Relaxed point defects in CrAlB4 (P6/mmm)

Each is one defect in a periodic cell, named by the atoms that it adds and removes. Nearby atoms may have rearranged, and its site needn't be the most stable one. Unless it was free, the lattice is the bulk crystal's, which may come from another functional.

One Al vacancy (Al15B64Cr16), relaxed in r2SCAN:
95
Lattice="-5.9824 5.1516 -6.4182 -5.9824 -5.1516 -6.4182 -5.9824 -5.1516 6.4182" pbc="T T T"
Cr -11.965 -0.041 -12.772
B -10.474 -0.861 -11.225
Al -13.404 -2.501 -9.628
Al -10.525 -2.501 -9.628
Al -9.085 0.009 -9.627
B -14.954 -3.434 -8.01
B -11.965 -3.438 -7.991
B -8.975 -3.434 -8.01
B -11.965 -1.712 -8.033
B -8.974 -1.717 -8.023
B -10.474 -0.862 -8.027
B -10.472 0.852 -7.984
B -7.481 0.854 -8.008
B -8.973 1.722 -7.992
Cr -11.965 -0.042 -6.482
Cr -13.456 -2.533 -6.417
Cr -10.473 -2.533 -6.417
Cr -7.474 -2.537 -6.416
Cr -8.973 -0.038 -6.422
Cr -7.474 2.618 -6.419
B -16.454 -4.299 -4.851
B -7.475 -4.299 -4.851
B -5.982 -3.435 -4.852
B -13.463 -6.013 -4.796
B -10.466 -6.013 -4.796
B -7.473 -6.012 -4.807
B -13.464 -4.298 -4.828
B -10.466 -4.298 -4.828
B -14.955 -3.43 -4.845
B -11.965 -3.431 -4.828
B -8.974 -3.43 -4.845
B -11.965 -1.714 -4.8
B -8.971 -1.716 -4.797
B -5.982 -1.714 -4.811
B -10.469 -0.859 -4.801
B -7.477 -0.863 -4.796
B -4.487 -0.863 -4.796
B -10.469 0.858 -4.827
B -7.477 0.859 -4.823
B -8.972 1.718 -4.827
B -5.982 1.715 -4.845
B -5.982 3.44 -4.801
Al -11.965 -5.14 -3.209
Al -8.862 -5.143 -3.209
Al -7.42 -2.681 -3.209
Al -4.544 -2.681 -3.209
Al -13.476 -2.596 -3.209
Al -10.454 -2.596 -3.209
Al -8.96 0.015 -3.209
Al -5.982 0.013 -3.209
Al -3.005 0.015 -3.209
B -11.965 -8.587 -1.592
B -11.965 -6.867 -1.623
B -8.973 -6.868 -1.604
B -13.463 -6.013 -1.622
B -10.467 -6.013 -1.622
B -7.473 -6.013 -1.609
B -10.466 -4.298 -1.59
B -7.475 -4.3 -1.566
B -11.965 -3.431 -1.59
B -8.974 -3.43 -1.573
B -5.982 -3.435 -1.565
B -11.965 -1.713 -1.617
B -8.971 -1.716 -1.622
B -5.982 -1.714 -1.607
B -2.994 -1.716 -1.622
B -10.469 -0.859 -1.617
B -7.478 -0.863 -1.622
B -4.487 -0.863 -1.622
B -10.469 0.858 -1.591
B -7.477 0.859 -1.595
B -4.488 0.859 -1.595
B -1.496 0.858 -1.591
Cr -10.473 -7.689 0.002
Cr -11.965 -5.191 -0.003
Cr -8.974 -5.19 -0.004
Cr -10.473 -2.533 -0.001
Cr -7.474 -2.538 -0.002
Cr -4.491 -2.538 -0.002
Cr -8.973 -0.038 0.004
Cr -5.982 -0.04 0.003
Cr -2.992 -0.038 0.004
B -8.976 -6.867 1.622
B -7.478 -6.011 1.618
B -10.47 -4.292 1.595
B -7.479 -4.293 1.592
B -8.975 -3.434 1.592
B -5.982 -3.435 1.592
B -8.974 -1.716 1.604
B -5.982 -1.716 1.623
B -2.991 -1.716 1.604
Al -5.982 -5.14 3.209
Al -7.494 -2.582 3.209
Al -4.471 -2.582 3.209
B -7.478 -6.011 4.801
